Relaxed point defects in Ni8Pd3As4 (Fm-3m)

Each is one defect in a periodic cell, named by the atoms that it adds and removes. Nearby atoms may have rearranged, and its site needn't be the most stable one. Unless it was free, the lattice is the bulk crystal's, which may come from another functional.

One interstitial N atom (As32NNi64Pd24), relaxed in PBEsol with the lattice free:
121
Lattice="0 0 -11.4175 11.355 0 0 0 -11.355 0" pbc="T T T"
As 0.005 -11.352 -11.416
As 2.839 -8.509 -11.416
As 8.525 -8.509 -11.416
Pd 0.005 -8.052 -11.401
Pd 2.381 -5.675 -11.401
As 5.682 -5.675 -11.416
Pd 8.983 -5.675 -11.401
Pd 0.005 -3.298 -11.401
As 2.839 -2.84 -11.416
As 8.525 -2.84 -11.416
As 5.682 -11.352 -11.193
Ni 1.349 -10.016 -10.091
Ni 10.015 -10.016 -10.091
Ni 4.346 -7.019 -10.091
Ni 7.019 -7.019 -10.091
Ni 4.346 -4.331 -10.091
Ni 7.019 -4.331 -10.091
Ni 1.349 -1.334 -10.091
Ni 10.015 -1.334 -10.091
Ni 3.819 -9.489 -9.54
Ni 7.546 -9.489 -9.54
Ni 1.905 -7.575 -9.517
Ni 9.46 -7.575 -9.517
Ni 1.905 -3.775 -9.517
Ni 9.46 -3.775 -9.517
Ni 3.819 -1.861 -9.54
Ni 7.546 -1.861 -9.54
Pd 0.005 -5.675 -9.051
Pd 5.682 -11.352 -8.872
As 2.791 -11.352 -8.588
As 8.574 -11.352 -8.588
As 0.005 -8.491 -8.586
As 5.682 -8.461 -8.588
As 2.821 -5.675 -8.586
As 8.544 -5.675 -8.586
As 0.005 -2.859 -8.586
As 5.682 -2.889 -8.588
Pd 0.005 -11.352 -8.134
Pd 5.682 -5.675 -8.134
Ni 1.848 -9.466 -7.607
Ni 9.517 -9.466 -7.607
Ni 3.796 -7.518 -7.607
Ni 7.569 -7.518 -7.607
Ni 3.796 -3.832 -7.607
Ni 7.569 -3.832 -7.607
Ni 1.848 -1.884 -7.607
Ni 9.517 -1.884 -7.607
Ni 4.24 -9.91 -7.053
Ni 7.124 -9.91 -7.053
Ni 1.334 -7.004 -7.055
Ni 10.031 -7.004 -7.055
Ni 1.334 -4.346 -7.055
Ni 10.031 -4.346 -7.055
Ni 4.24 -1.439 -7.053
Ni 7.124 -1.439 -7.053
As 5.682 -11.352 -6.221
As 0.005 -11.352 -5.757
As 5.682 -5.675 -5.757
Pd 2.384 -11.352 -5.692
Pd 8.981 -11.352 -5.692
Pd 0.005 -8.974 -5.686
As 2.802 -8.472 -5.717
As 8.563 -8.472 -5.717
Pd 5.682 -8.054 -5.692
As 0.005 -5.675 -5.707
Pd 3.304 -5.675 -5.686
Pd 8.06 -5.675 -5.686
Pd 5.682 -3.296 -5.692
As 2.802 -2.878 -5.717
As 8.563 -2.878 -5.717
Pd 0.005 -2.375 -5.686
N 5.682 -11.352 -4.392
Ni 1.334 -7.004 -4.357
Ni 10.031 -7.004 -4.357
Ni 1.334 -4.346 -4.357
Ni 10.031 -4.346 -4.357
Ni 4.348 -10.018 -4.297
Ni 7.016 -10.018 -4.297
Ni 4.348 -1.331 -4.297
Ni 7.016 -1.331 -4.297
Ni 1.906 -9.46 -3.815
Ni 9.458 -9.46 -3.815
Ni 3.79 -7.577 -3.815
Ni 7.575 -7.577 -3.815
Ni 3.79 -3.773 -3.815
Ni 7.575 -3.773 -3.815
Ni 1.906 -1.89 -3.815
Ni 9.458 -1.89 -3.815
Pd 0.005 -11.352 -3.36
Pd 5.682 -5.675 -3.36
As 0.005 -8.512 -2.862
As 2.842 -5.675 -2.862
As 8.523 -5.675 -2.862
As 0.005 -2.838 -2.862
As 2.779 -11.352 -2.785
As 8.585 -11.352 -2.785
As 5.682 -8.449 -2.785
As 5.682 -2.9 -2.785
Pd 0.005 -5.675 -2.399
Pd 5.682 -11.352 -2.097
Ni 3.765 -9.435 -1.902
Ni 7.6 -9.435 -1.902
Ni 1.88 -7.551 -1.889
Ni 9.484 -7.551 -1.889
Ni 1.88 -3.799 -1.889
Ni 9.484 -3.799 -1.889
Ni 3.765 -1.915 -1.902
Ni 7.6 -1.915 -1.902
Ni 1.315 -10.005 -1.348
Ni 10.049 -10.005 -1.348
Ni 4.335 -6.985 -1.348
Ni 7.029 -6.985 -1.348
Ni 4.335 -4.365 -1.348
Ni 7.029 -4.365 -1.348
Ni 1.315 -1.344 -1.348
Ni 10.049 -1.344 -1.348
Pd 3.305 -11.352 -0.042
Pd 8.059 -11.352 -0.042
Pd 5.682 -8.975 -0.042
As 0.005 -5.675 -0.028
Pd 5.682 -2.374 -0.042
